Relaxed structures from a DFT study of these cases:
- tetrakis(dimethylamido)hafnium adsorbed on a full inhibitor layer of bis(dimethylamino)dimethylsilane (bound by SiMe2(NMe2)2 + H* → SiC4H12N* + C2H7N; 2.0 per nm²) on β-Si3N4(0001) with 6.0 OH and 6.0 NH per nm²
- the reaction O-H* + Hf(NMe2)4 → O-Hf(NMe2)3* + HNMe2 (Hf(NMe2)4 = tetrakis(dimethylamido)hafnium) at a full inhibitor layer of bis(dimethylamino)dimethylsilane (bound by SiMe2(NMe2)2 + H* → SiC4H12N* + C2H7N; 2.0 per nm²) on β-Si3N4(0001) with 6.0 OH and 6.0 NH per nm²
- the reaction O-[C4H12NSi]* + Hf(NMe2)4 → O-Hf(NMe2)3* + [C4H12NSi]NMe2 (Hf(NMe2)4 = tetrakis(dimethylamido)hafnium) at a full inhibitor layer of bis(dimethylamino)dimethylsilane (bound by SiMe2(NMe2)2 + H* → SiC4H12N* + C2H7N; 2.0 per nm²) on β-Si3N4(0001) with 6.0 OH and 6.0 NH per nm²
- the reaction N-H* + Hf(NMe2)4 → N-Hf(NMe2)3* + HNMe2 (Hf(NMe2)4 = tetrakis(dimethylamido)hafnium) at a full inhibitor layer of bis(dimethylamino)dimethylsilane (bound by SiMe2(NMe2)2 + H* → SiC4H12N* + C2H7N; 2.0 per nm²) on β-Si3N4(0001) with 6.0 OH and 6.0 NH per nm²
- tetrakis(dimethylamido)hafnium adsorbed on a full inhibitor layer of bis(dimethylamino)dimethylsilane (bound by SiMe2(NMe2)2 + H* → SiC4H12N* + C2H7N; 2.0 per nm²), less one molecule per cell, on β-Si3N4(0001) with 6.0 OH and 6.0 NH per nm²
- the reaction O-H* + Hf(NMe2)4 → O-Hf(NMe2)3* + HNMe2 (Hf(NMe2)4 = tetrakis(dimethylamido)hafnium) at a full inhibitor layer of bis(dimethylamino)dimethylsilane (bound by SiMe2(NMe2)2 + H* → SiC4H12N* + C2H7N; 2.0 per nm²), less one molecule per cell, on β-Si3N4(0001) with 6.0 OH and 6.0 NH per nm²
- the reaction N-H* + Hf(NMe2)4 → N-Hf(NMe2)3* + HNMe2 (Hf(NMe2)4 = tetrakis(dimethylamido)hafnium) at a full inhibitor layer of bis(dimethylamino)dimethylsilane (bound by SiMe2(NMe2)2 + H* → SiC4H12N* + C2H7N; 2.0 per nm²), less one molecule per cell, on β-Si3N4(0001) with 6.0 OH and 6.0 NH per nm²
- the reaction O-[C4H12NSi]* + Hf(NMe2)4 → O-Hf(NMe2)3* + [C4H12NSi]NMe2 (Hf(NMe2)4 = tetrakis(dimethylamido)hafnium) at a full inhibitor layer of bis(dimethylamino)dimethylsilane (bound by SiMe2(NMe2)2 + H* → SiC4H12N* + C2H7N; 2.0 per nm²), less one molecule per cell, on β-Si3N4(0001) with 6.0 OH and 6.0 NH per nm²

They can include metastable forms and reference structures, such as a clean host or a free molecule. Learned potentials proposed many of the starting structures, and made any amorphous part.

A slab (C20H93HfN67O9Si48), relaxed in r2SCAN+rVV10 with the first 60 atoms held:
238
Lattice="13.1581 0 0 -6.5791 11.3953 0 0 0 32.5" pbc="T T F"
H 10.907 0.976 6
H 6.859 1.361 6
H 1.971 1.461 6
H 4.328 4.775 6
H 0.28 5.159 6
H 8.55 5.26 6
H -2.251 8.573 6
H 6.859 8.958 6
H 1.971 9.058 6
H 4.546 1.866 6.36
H -0.657 2.727 6.36
H 9.269 3.005 6.359
H -2.033 5.664 6.36
H 5.922 6.525 6.36
H 2.689 6.803 6.359
H 4.546 9.463 6.36
H -0.657 10.323 6.36
H -3.89 10.602 6.359
N 8.772 0 7.197
Si 10.487 0.212 7.197
Si 7.731 1.379 7.197
Si 1.52 2.207 7.197
N -0.203 2.392 7.197
N 4.609 2.426 7.197
N 8.752 2.779 7.197
N 2.193 3.798 7.197
Si 3.908 4.011 7.197
Si 1.152 5.177 7.197
Si 8.099 6.006 7.197
N -1.97 6.225 7.197
N 6.376 6.191 7.197
N 2.173 6.577 7.197
N -4.386 7.597 7.197
Si -2.672 7.809 7.197
Si 7.731 8.975 7.197
Si 1.52 9.804 7.197
N -0.203 9.989 7.197
N 4.609 10.023 7.197
N -4.406 10.375 7.197
N 4.386 0 8.649
N 10.985 1.02 8.649
N 1.97 1.372 8.649
N 6.783 1.406 8.649
Si 5.059 1.591 8.649
Si -1.152 2.42 8.649
Si 9.251 3.586 8.649
N -2.193 3.799 8.649
N 4.406 4.818 8.649
N 0.203 5.205 8.649
N 8.549 5.171 8.649
Si -1.52 5.389 8.649
Si 5.427 6.218 8.649
Si 2.672 7.384 8.649
N 4.386 7.597 8.649
N -2.173 8.617 8.649
N 1.97 8.969 8.649
N 6.782 9.003 8.649
Si 5.059 9.188 8.649
Si -1.152 10.017 8.649
Si -3.908 11.183 8.649
N 8.771 0.001 10.121
Si 10.491 0.2 10.102
Si 7.738 1.39 10.099
Si 1.508 2.21 10.093
N -0.219 2.393 10.095
N 4.62 2.412 10.104
N 8.765 2.788 10.095
N 2.192 3.8 10.12
Si 3.913 3.999 10.104
Si 1.16 5.189 10.099
Si 8.086 6.008 10.093
N -1.96 6.21 10.104
N 6.36 6.191 10.097
N 2.187 6.588 10.096
N 8.77 7.598 10.12
Si -2.667 7.797 10.102
Si 7.738 8.988 10.098
Si 1.508 9.806 10.095
N -0.219 9.989 10.097
N 4.618 10.008 10.104
N -4.393 10.385 10.095
N 1.974 1.381 11.533
N 8.552 5.179 11.532
N 1.974 8.979 11.537
N 10.982 1.002 11.556
N 6.8 1.425 11.553
Si 5.08 1.587 11.571
Si -1.157 2.403 11.56
Si 9.25 3.601 11.552
N 4.401 4.802 11.56
N 0.222 5.226 11.552
Si -1.498 5.385 11.57
Si 5.422 6.2 11.564
Si 2.672 7.4 11.555
N -2.179 8.601 11.556
N 6.8 9.026 11.551
Si 5.08 9.184 11.57
Si -1.159 10 11.562
Si -3.908 11.198 11.553
N -2.191 3.796 11.664
N 4.39 7.595 11.667
N -2.191 11.394 11.664
N -0.129 2.415 12.91
N 6.449 6.203 12.918
N -0.135 10.005 12.917
Si 10.489 0.235 13.028
Si 7.725 1.34 13.02
Si 1.548 2.214 12.994
N 4.583 2.452 12.981
N 8.753 2.725 12.959
Si 3.911 4.028 13.031
Si 1.149 5.141 13.019
Si 8.128 6.01 12.994
N -1.995 6.252 12.979
N 2.178 6.525 12.961
Si -2.671 7.826 13.025
Si 7.727 8.937 13.017
Si 1.543 9.81 13
N 4.582 10.049 12.987
N -4.402 10.321 12.959
N 2.207 3.792 13.164
N -4.374 7.589 13.16
N 2.207 11.387 13.164
H 9.539 2.63 13.6
H 2.959 6.435 13.609
H 4.106 9.422 13.637
H -3.619 10.231 13.604
H 4.141 1.825 13.653
H -0.572 2.765 13.749
H -2.437 5.626 13.652
H 6.008 6.558 13.756
H -0.582 10.34 13.761
H 1.847 0.392 14.135
H 8.452 4.19 14.127
H 1.848 7.991 14.144
H 6.037 9.596 14.228
O 10.967 1.137 14.286
O 2.036 1.338 14.291
H 6.077 2.018 14.314
O 4.383 4.916 14.306
O 8.636 5.138 14.287
O 0.2 5.157 14.349
H -0.497 5.832 14.304
O -2.202 8.715 14.299
O 2.031 8.938 14.301
O 6.761 8.952 14.335
O 6.776 1.345 14.351
Si 11.142 1.246 15.936
H 0.338 2.067 15.925
H -0.806 3.402 15.86
H 6.966 5.621 15.905
Si 4.585 4.889 15.955
H 5.871 6.996 16.034
Si -2.065 8.667 15.954
H 0.257 9.581 15.999
H -0.946 10.866 16.034
H 9.357 2.935 16.069
H 8.667 1.326 16.234
H 2.855 2.724 16.247
H -4.537 8.602 16.237
H 4.292 9.153 16.172
H 3.004 10.357 16.176
C -0.624 2.419 16.302
H 2.122 5.067 16.269
H -3.644 6.376 16.341
H 2.896 6.647 16.321
H -3.928 10.248 16.293
H 3.977 1.383 16.416
C 6.038 5.966 16.367
C -0.718 9.862 16.406
C 9.52 1.949 16.517
N 4.865 3.293 16.523
H -2.415 5.123 16.452
N -1.669 7.093 16.513
C 3.003 5.602 16.633
C -3.717 9.221 16.607
N 4.914 11.121 16.629
H 6.6 9.856 16.683
C 3.927 10.06 16.677
C 3.751 2.396 16.773
H -0.093 5.743 16.836
C -2.701 6.117 16.82
H 0.388 7.434 16.798
H 6.359 1.852 16.859
H 6.913 3.519 16.957
H 0.337 0.14 17.128
C -0.397 6.753 17.125
C 6.08 2.858 17.19
C 6.188 10.727 17.203
H -0.533 2.565 17.383
H 6.19 5.998 17.449
H -0.62 9.934 17.493
H 9.503 2.08 17.601
H 2.987 5.582 17.726
H -3.742 9.2 17.7
H 3.683 9.787 17.714
H 3.519 2.324 17.846
H -2.871 6.03 17.904
H 1.513 11.125 18.146
H -0.448 6.789 18.225
H 5.956 2.827 18.283
H 6.074 10.467 18.264
H 5.927 8.116 18.571
H 1.673 8.609 18.594
H 11.235 0.706 19.146
H 4.305 7.776 19.183
C 1.508 11.25 19.238
H 8.537 0.822 19.469
C 5.339 7.962 19.488
H 0.453 11.288 19.554
C 1.625 8.892 19.658
H 10.895 2.312 19.798
H -0.629 1.626 19.928
H 7.44 9.535 19.871
N 2.22 10.187 19.908
C 11.456 1.382 19.984
H 5.717 7.046 19.968
H 0.565 8.867 19.955
H 2.136 8.108 20.231
N 5.426 9.101 20.374
C 6.8 9.364 20.752
Hf 3.89 10.257 21.072
N 11.097 0.78 21.254
H 7.238 8.521 21.308
H 6.866 10.253 21.386
H 10.756 2.591 22.289
C 11.338 1.661 22.371
H -0.76 1.951 22.439
H 1.453 10.315 22.835
N 3.423 9.593 22.936
H 11.061 1.17 23.305
H 5.284 8.717 23.356
C 2.109 9.77 23.519
H 1.629 8.806 23.747
C 4.303 8.856 23.818
H 3.901 7.86 24.057
H 2.157 10.338 24.46
H 4.451 9.382 24.773

A slab (C20H93HfN67O9Si48), relaxed in r2SCAN+rVV10 with the first 60 atoms held:
238
Lattice="13.1581 0 0 -6.5791 11.3953 0 0 0 32.5" pbc="T T F"
H 10.907 0.976 6
H 6.859 1.361 6
H 1.971 1.461 6
H 4.328 4.775 6
H 0.28 5.159 6
H 8.55 5.26 6
H -2.251 8.573 6
H 6.859 8.958 6
H 1.971 9.058 6
H 4.546 1.866 6.36
H -0.657 2.727 6.36
H 9.269 3.005 6.359
H -2.033 5.664 6.36
H 5.922 6.525 6.36
H 2.689 6.803 6.359
H 4.546 9.463 6.36
H -0.657 10.323 6.36
H -3.89 10.602 6.359
N 8.772 0 7.197
Si 10.487 0.212 7.197
Si 7.731 1.379 7.197
Si 1.52 2.207 7.197
N -0.203 2.392 7.197
N 4.609 2.426 7.197
N 8.752 2.779 7.197
N 2.193 3.798 7.197
Si 3.908 4.011 7.197
Si 1.152 5.177 7.197
Si 8.099 6.006 7.197
N -1.97 6.225 7.197
N 6.376 6.191 7.197
N 2.173 6.577 7.197
N -4.386 7.597 7.197
Si -2.672 7.809 7.197
Si 7.731 8.975 7.197
Si 1.52 9.804 7.197
N -0.203 9.989 7.197
N 4.609 10.023 7.197
N -4.406 10.375 7.197
N 4.386 0 8.649
N 10.985 1.02 8.649
N 1.97 1.372 8.649
N 6.783 1.406 8.649
Si 5.059 1.591 8.649
Si -1.152 2.42 8.649
Si 9.251 3.586 8.649
N -2.193 3.799 8.649
N 4.406 4.818 8.649
N 0.203 5.205 8.649
N 8.549 5.171 8.649
Si -1.52 5.389 8.649
Si 5.427 6.218 8.649
Si 2.672 7.384 8.649
N 4.386 7.597 8.649
N -2.173 8.617 8.649
N 1.97 8.969 8.649
N 6.782 9.003 8.649
Si 5.059 9.188 8.649
Si -1.152 10.017 8.649
Si -3.908 11.183 8.649
N 8.77 0.001 10.122
Si 10.49 0.201 10.104
Si 7.738 1.39 10.098
Si 1.509 2.21 10.093
N -0.218 2.393 10.098
N 4.618 2.411 10.104
N 8.766 2.787 10.094
N 2.193 3.8 10.122
Si 3.913 3.999 10.105
Si 1.159 5.188 10.101
Si 8.086 6.009 10.092
N -1.957 6.21 10.104
N 6.359 6.191 10.097
N 2.186 6.588 10.098
N 8.769 7.598 10.118
Si -2.668 7.796 10.099
Si 7.738 8.988 10.096
Si 1.509 9.806 10.096
N -0.218 9.99 10.097
N 4.614 10.007 10.104
N -4.394 10.386 10.094
N 1.978 1.384 11.532
N 8.554 5.179 11.529
N -2.18 8.603 11.55
N 1.972 8.98 11.54
N 6.796 9.029 11.546
Si -3.907 11.2 11.55
N 10.981 1.002 11.56
N 6.798 1.428 11.552
Si 5.079 1.585 11.569
Si -1.157 2.404 11.564
Si 9.252 3.602 11.55
N 4.405 4.797 11.562
N 0.225 5.218 11.558
Si -1.495 5.386 11.572
Si 5.423 6.199 11.565
Si 2.668 7.399 11.558
Si 5.075 9.183 11.569
Si -1.159 10 11.561
N -2.19 3.797 11.665
N 4.387 7.593 11.672
N -2.191 11.393 11.663
N -0.131 2.405 12.917
N 6.454 6.201 12.915
N -0.14 9.999 12.922
Si 10.481 0.235 13.032
Si 7.725 1.344 13.017
Si 1.547 2.211 12.998
N 4.582 2.441 12.99
N 8.755 2.727 12.954
Si 3.917 4.026 13.037
Si 1.148 5.134 13.029
Si 8.133 6.012 12.989
N -1.987 6.26 12.975
N 2.172 6.524 12.965
Si -2.674 7.826 13.013
Si 7.728 8.938 13.007
Si 1.538 9.812 13.003
N 4.577 10.046 12.991
N -4.4 10.321 12.954
N -4.375 7.59 13.145
N 2.213 3.788 13.168
N 2.201 11.389 13.163
H 4.092 1.814 13.628
H 9.537 2.645 13.601
H 2.952 6.441 13.615
H 4.078 9.422 13.627
H -3.611 10.22 13.591
H -2.397 5.635 13.666
H -0.594 2.665 13.777
H 6.017 6.563 13.752
H -0.594 10.332 13.764
H 1.854 0.379 14.108
H 6.026 1.983 14.223
H 8.461 4.211 14.164
H 1.848 8.001 14.161
H 5.999 9.556 14.161
O 10.955 1.134 14.3
O 2.035 1.324 14.285
O 6.769 1.365 14.344
O 4.415 4.907 14.303
O 8.656 5.159 14.29
O -2.23 8.727 14.291
O 2.037 8.949 14.307
O 6.756 8.96 14.318
O 0.223 5.134 14.379
H -0.426 5.854 14.417
H 8.529 2.144 15.948
H 6.098 7 15.909
Si -2.191 8.604 15.947
Si 10.834 1.186 15.964
H 9.768 3.403 16.022
Si 4.592 5.044 15.953
H 7.051 5.521 15.988
H 3.133 7.025 16.005
H -0.454 2.79 16.137
H 2.179 5.548 16.105
H 8.599 7.874 16.117
H -0.182 10.063 16.071
H 0.16 1.15 16.214
H 3.743 1.676 16.198
H 2.669 3.066 16.166
H 4.549 9.117 16.162
H -1.67 10.996 16.174
H -3.176 5.954 16.29
C 6.136 5.996 16.345
H -4.422 9.61 16.315
C 9.496 2.408 16.384
N -1.436 7.138 16.438
C -0.662 1.792 16.54
H -1.666 5.052 16.482
C 3.097 6.026 16.453
C -1.188 10.068 16.497
H 5.827 10.308 16.453
H 0.516 7.912 16.632
C -3.943 8.658 16.561
H 2.202 9.777 16.591
N 3.867 11.06 16.638
C 3.511 2.623 16.701
N 4.657 3.513 16.708
C -2.206 5.958 16.79
C 4.832 9.989 16.768
H 8.4 0.072 16.923
H 6.123 1.999 16.852
H 0.364 6.175 16.869
C -0.121 7.134 17.054
C 2.549 10.678 17.108
H 6.66 3.611 17.338
C 5.814 2.925 17.354
H 6.216 6.127 17.428
H 9.365 2.482 17.467
H 3.026 6.158 17.535
H -0.633 1.865 17.632
H -3.972 8.541 17.648
H -1.088 10.11 17.584
H 3.18 2.383 17.72
H 4.905 9.647 17.811
H -2.377 5.88 17.876
H 1.357 4.362 18.01
H -0.17 7.279 18.145
H 2.563 10.469 18.189
H 1.446 0.707 18.371
H 5.594 2.677 18.402
H -3.619 11.201 18.524
H -5.173 10.366 18.707
C -4.637 11.301 18.932
H 10.918 0.568 19.047
H -0.112 4.153 18.969
C 0.948 4.413 19.029
H 3.565 3.985 19.133
H 1.019 5.462 19.355
H 10.754 3.01 19.781
H 5.591 10.969 19.806
N 1.648 3.528 19.929
C 11.463 0.387 19.985
C 3.037 3.911 20.095
N 1.946 0.192 20.353
N 12.163 1.566 20.438
H 3.131 4.888 20.594
H 10.728 0.041 20.729
C 11.268 2.675 20.696
H 3.574 3.177 20.707
H -2.9 10.463 20.804
Hf 0.958 1.88 20.909
H -4.423 9.578 20.972
H -1.339 3.539 21.09
C -3.953 10.565 21.11
H 10.494 2.418 21.435
H -3.971 10.802 22.175
N 1.191 2.096 22.919
H 2.469 3.757 22.987
H -0.106 0.465 23.211
C 1.958 3.069 23.663
C 0.471 1.192 23.794
H 2.719 2.59 24.296
H 1.318 3.669 24.327
H 1.154 0.627 24.444
H -0.237 1.725 24.447

A slab (C12H69N63O9Si48), relaxed in r2SCAN+rVV10 with the first 60 atoms held:
201
Lattice="13.1581 0 0 -6.5791 11.3953 0 0 0 25" pbc="T T F"
H 10.907 0.976 6
H 6.859 1.361 6
H 1.971 1.461 6
H 4.328 4.775 6
H 0.28 5.159 6
H 8.55 5.26 6
H -2.251 8.573 6
H 6.859 8.958 6
H 1.971 9.058 6
H 4.546 1.866 6.36
H -0.657 2.727 6.36
H 9.269 3.005 6.359
H -2.033 5.664 6.36
H 5.922 6.525 6.36
H 2.689 6.803 6.359
H 4.546 9.463 6.36
H -0.657 10.323 6.36
H -3.89 10.602 6.359
N 8.772 0 7.197
Si 10.487 0.212 7.197
Si 7.731 1.379 7.197
Si 1.52 2.207 7.197
N -0.203 2.392 7.197
N 4.609 2.426 7.197
N 8.752 2.779 7.197
N 2.193 3.798 7.197
Si 3.908 4.011 7.197
Si 1.152 5.177 7.197
Si 8.099 6.006 7.197
N -1.97 6.225 7.197
N 6.376 6.191 7.197
N 2.173 6.577 7.197
N -4.386 7.597 7.197
Si -2.672 7.809 7.197
Si 7.731 8.975 7.197
Si 1.52 9.804 7.197
N -0.203 9.989 7.197
N 4.609 10.023 7.197
N -4.406 10.375 7.197
N 4.386 0 8.649
N 10.985 1.02 8.649
N 1.97 1.372 8.649
N 6.783 1.406 8.649
Si 5.059 1.591 8.649
Si -1.152 2.42 8.649
Si 9.251 3.586 8.649
N -2.193 3.799 8.649
N 4.406 4.818 8.649
N 0.203 5.205 8.649
N 8.549 5.171 8.649
Si -1.52 5.389 8.649
Si 5.427 6.218 8.649
Si 2.672 7.384 8.649
N 4.386 7.597 8.649
N -2.173 8.617 8.649
N 1.97 8.969 8.649
N 6.782 9.003 8.649
Si 5.059 9.188 8.649
Si -1.152 10.017 8.649
Si -3.908 11.183 8.649
N 8.771 0 10.118
Si 10.491 0.201 10.101
Si 7.738 1.389 10.101
Si 1.506 2.209 10.093
N -0.22 2.394 10.096
N 4.621 2.413 10.103
N 8.764 2.789 10.097
N 2.191 3.798 10.119
Si 3.911 3.999 10.101
Si 1.159 5.188 10.101
Si 8.086 6.008 10.093
N -1.957 6.212 10.103
N 6.36 6.192 10.096
N 2.185 6.588 10.097
N 8.771 7.597 10.119
Si -2.668 7.798 10.101
Si 7.738 8.986 10.102
Si 1.507 9.807 10.092
N -0.22 9.99 10.096
N 4.622 10.011 10.103
N -4.394 10.386 10.098
N 1.967 1.38 11.533
N 8.546 5.179 11.534
N 1.968 8.977 11.533
N 10.974 1.011 11.553
N 6.803 1.425 11.558
Si 5.083 1.59 11.57
Si -1.16 2.407 11.56
Si 9.249 3.604 11.554
N 4.395 4.809 11.553
N 0.223 5.223 11.558
Si -1.497 5.388 11.57
Si 5.419 6.206 11.56
Si 2.671 7.402 11.554
N -2.184 8.607 11.554
N 6.803 9.021 11.558
Si 5.083 9.187 11.57
Si -1.159 10.003 11.56
Si -3.908 11.2 11.554
N 4.388 0.001 11.666
N -2.192 3.8 11.665
N 4.387 7.598 11.665
N -0.134 2.417 12.914
N 6.445 6.216 12.914
N -0.133 10.012 12.914
Si 10.484 0.228 13.017
Si 7.721 1.349 13.03
Si 1.547 2.218 12.992
N 4.584 2.463 12.963
N 8.751 2.734 12.968
Si 3.905 4.027 13.017
Si 1.143 5.147 13.029
Si 8.125 6.017 12.992
N -1.996 6.26 12.964
N 2.172 6.532 12.967
Si -2.673 7.824 13.018
Si 7.721 8.946 13.03
Si 1.548 9.815 12.992
N 4.585 10.061 12.962
N -4.406 10.331 12.969
N 2.203 3.796 13.158
N -4.376 7.594 13.159
N 2.203 11.393 13.158
H 9.537 2.638 13.61
H 2.957 6.438 13.61
H -3.621 10.234 13.61
H 4.234 1.838 13.684
H -0.572 2.793 13.745
H -2.352 5.633 13.681
H 6.005 6.59 13.745
H 4.243 9.435 13.687
H -0.573 10.381 13.747
H 1.857 0.39 14.113
H 8.432 4.19 14.116
H 1.855 7.991 14.121
O 10.959 1.11 14.301
O 2.026 1.338 14.291
O 4.38 4.909 14.3
O 8.603 5.137 14.292
O -2.198 8.706 14.301
O 2.028 8.938 14.292
O 6.806 1.338 14.385
O 0.227 5.137 14.384
O 6.806 8.934 14.385
H 6.238 2.11 14.545
H -0.347 5.905 14.534
H 6.246 9.71 14.553
Si 11.291 1.02 15.915
H 0.437 1.958 15.903
H 3.325 2.403 15.9
Si 4.704 4.819 15.916
H 7.007 5.761 15.915
H -3.276 6.231 15.902
Si -1.871 8.625 15.917
H 0.445 9.536 15.913
H 3.331 10.001 15.907
H -0.773 3.232 15.975
H 5.796 7.034 15.976
H -0.749 10.825 15.956
H 4.58 1.213 16.234
H -2.033 5.025 16.22
H 4.588 8.808 16.219
C -0.527 2.23 16.336
N 5.233 3.216 16.309
C 6.04 6.033 16.342
N -1.362 7.02 16.323
C -0.519 9.825 16.334
N 5.243 10.811 16.304
H 8.867 0.843 16.411
H 2.276 4.642 16.397
H -4.295 8.469 16.41
C 4.204 2.205 16.514
H 9.43 2.504 16.531
C -2.4 6.016 16.513
H 2.841 6.301 16.545
C 4.216 9.798 16.51
H -3.726 10.129 16.506
C 9.694 1.467 16.761
C 3.103 5.259 16.758
C -3.467 9.095 16.752
H -5.965 11.289 16.939
H 6.793 1.98 16.968
H 7.179 3.7 16.953
H 0.187 5.763 16.965
H 0.59 7.478 16.963
H 6.792 9.574 16.982
C 6.389 2.978 17.162
C -0.206 6.763 17.169
C 6.398 10.578 17.161
H -0.407 2.3 17.421
H 6.154 6.106 17.427
H -0.409 9.91 17.419
H 3.881 2.151 17.565
H -2.724 5.949 17.563
H 3.904 9.735 17.564
H 9.761 1.378 17.848
H 3.167 5.152 17.845
H -3.404 9.021 17.841
H 6.137 3.037 18.233
H -0.453 6.816 18.241
H 6.148 10.656 18.231

A slab (C12H69N63O9Si48), relaxed in r2SCAN+rVV10 with the first 60 atoms held:
201
Lattice="13.1581 0 0 -6.5791 11.3953 0 0 0 25" pbc="T T F"
H 10.907 0.976 6
H 6.859 1.361 6
H 1.971 1.461 6
H 4.328 4.775 6
H 0.28 5.159 6
H 8.55 5.26 6
H -2.251 8.573 6
H 6.859 8.958 6
H 1.971 9.058 6
H 4.546 1.866 6.36
H -0.657 2.727 6.36
H 9.269 3.005 6.359
H -2.033 5.664 6.36
H 5.922 6.525 6.36
H 2.689 6.803 6.359
H 4.546 9.463 6.36
H -0.657 10.323 6.36
H -3.89 10.602 6.359
N 8.772 0 7.197
Si 10.487 0.212 7.197
Si 7.731 1.379 7.197
Si 1.52 2.207 7.197
N -0.203 2.392 7.197
N 4.609 2.426 7.197
N 8.752 2.779 7.197
N 2.193 3.798 7.197
Si 3.908 4.011 7.197
Si 1.152 5.177 7.197
Si 8.099 6.006 7.197
N -1.97 6.225 7.197
N 6.376 6.191 7.197
N 2.173 6.577 7.197
N -4.386 7.597 7.197
Si -2.672 7.809 7.197
Si 7.731 8.975 7.197
Si 1.52 9.804 7.197
N -0.203 9.989 7.197
N 4.609 10.023 7.197
N -4.406 10.375 7.197
N 4.386 0 8.649
N 10.985 1.02 8.649
N 1.97 1.372 8.649
N 6.783 1.406 8.649
Si 5.059 1.591 8.649
Si -1.152 2.42 8.649
Si 9.251 3.586 8.649
N -2.193 3.799 8.649
N 4.406 4.818 8.649
N 0.203 5.205 8.649
N 8.549 5.171 8.649
Si -1.52 5.389 8.649
Si 5.427 6.218 8.649
Si 2.672 7.384 8.649
N 4.386 7.597 8.649
N -2.173 8.617 8.649
N 1.97 8.969 8.649
N 6.782 9.003 8.649
Si 5.059 9.188 8.649
Si -1.152 10.017 8.649
Si -3.908 11.183 8.649
N 8.774 -0.001 10.112
Si 10.493 0.199 10.099
Si 7.738 1.383 10.094
Si 1.508 2.208 10.1
N -0.22 2.391 10.098
N 4.618 2.416 10.103
N 8.758 2.787 10.096
N 2.187 3.799 10.118
Si 3.906 4.003 10.102
Si 1.158 5.189 10.098
Si 8.085 6.008 10.094
N -1.967 6.207 10.102
N 6.36 6.189 10.098
N 2.185 6.588 10.095
N 8.769 7.598 10.122
Si -2.669 7.797 10.1
Si 7.74 8.991 10.098
Si 1.512 9.805 10.091
N -0.216 9.985 10.102
N 4.624 10.01 10.104
N -4.393 10.389 10.099
N 1.976 1.386 11.546
N 6.795 1.392 11.542
N 4.371 4.825 11.548
N 0.214 5.231 11.548
N 8.55 5.179 11.536
N 2 8.981 11.525
N 10.98 1.003 11.554
Si 5.074 1.59 11.57
Si -1.155 2.401 11.565
Si 9.238 3.596 11.556
Si -1.506 5.376 11.562
Si 5.417 6.199 11.561
Si 2.68 7.396 11.552
N -2.181 8.597 11.558
N 6.803 9.022 11.551
Si 5.084 9.184 11.568
Si -1.156 9.997 11.568
Si -3.906 11.204 11.561
N 10.957 3.789 11.671
N 4.395 7.599 11.666
N -2.188 11.389 11.662
N -0.131 2.402 12.918
N 4.608 2.497 12.939
N 6.438 6.186 12.922
N -0.129 9.948 12.929
Si 10.484 0.227 13.015
Si 7.712 1.319 12.997
Si 1.556 2.219 13.015
N 8.721 2.72 12.963
Si 3.902 4.036 13.022
Si 1.145 5.154 13.016
Si 8.115 6.006 12.998
N -2.013 6.235 12.981
N 2.172 6.538 12.96
Si -2.685 7.817 13.013
Si 7.727 8.941 13.016
Si 1.555 9.792 12.986
N 4.597 10.051 12.989
N -4.411 10.325 12.959
N 2.205 11.375 13.127
N 2.197 3.806 13.159
N 8.776 7.584 13.164
H 9.512 2.619 13.598
H -2.518 5.607 13.607
H 2.938 6.451 13.628
H 4.112 9.422 13.629
H -3.653 10.29 13.636
H 4.683 1.97 13.801
H -0.58 2.753 13.754
H 5.986 6.521 13.763
H -0.622 9.934 13.814
H -0.609 5.77 14.118
H 8.436 4.198 14.151
H 1.896 8.033 14.234
H 6.043 9.595 14.226
H 1.753 0.457 14.273
O 10.917 1.124 14.298
O 6.73 1.326 14.318
O 4.355 4.917 14.313
O 8.64 5.143 14.295
O 0.159 5.198 14.317
O -2.189 8.687 14.298
O 2.085 8.986 14.313
O 6.765 8.951 14.339
O 2 1.392 14.359
H 6.904 0.6 14.924
H 10.762 3.706 15.83
Si 10.928 1.263 15.948
H -0.7 3.255 15.92
H 6.902 5.462 15.947
H 5.603 2.642 15.979
Si 4.516 4.862 15.96
Si -2.242 8.681 15.954
H 3.846 2.481 16.092
H 1.877 3.952 16.139
H -3.18 6.417 16.122
H 5.921 6.919 16.052
H -4.659 9.121 16.091
H -3.759 10.638 16.077
H 8.812 0.001 16.156
H 8.504 1.74 16.176
H -1.418 6.333 16.206
C -1.695 3.007 16.299
C 4.705 3.07 16.431
C 6.002 5.884 16.401
H 0.405 7.821 16.389
H 4.077 9.908 16.399
C 9.182 0.96 16.529
C -2.29 6.912 16.522
N -0.844 9.508 16.538
C -3.758 9.615 16.465
N 11.972 0.134 16.688
N 3.126 5.546 16.713
H 5.759 9.455 16.689
H 4.843 0.007 16.802
H 1.235 9.31 16.808
C 1.949 4.716 16.915
H 1.037 5.318 16.851
H 0.385 1.486 17.038
C 0.314 8.742 16.968
C 4.974 10.168 16.968
H -5.727 11.183 17.044
H 0.004 11.351 17.094
C -0.932 10.792 17.214
C 0.063 0.487 17.332
H -1.701 3.218 17.372
H 4.777 2.957 17.517
H 6.156 5.914 17.483
H 4.061 7.269 17.475
H 9.134 0.939 17.621
H -2.339 6.855 17.613
H 2.307 7.24 17.64
H -3.831 9.683 17.553
C 3.209 6.622 17.681
H 1.961 4.216 17.897
H 0.258 8.472 18.034
H 4.747 10.019 18.035
H -1.102 10.689 18.297
H -0.022 0.459 18.429
H 3.302 6.251 18.715
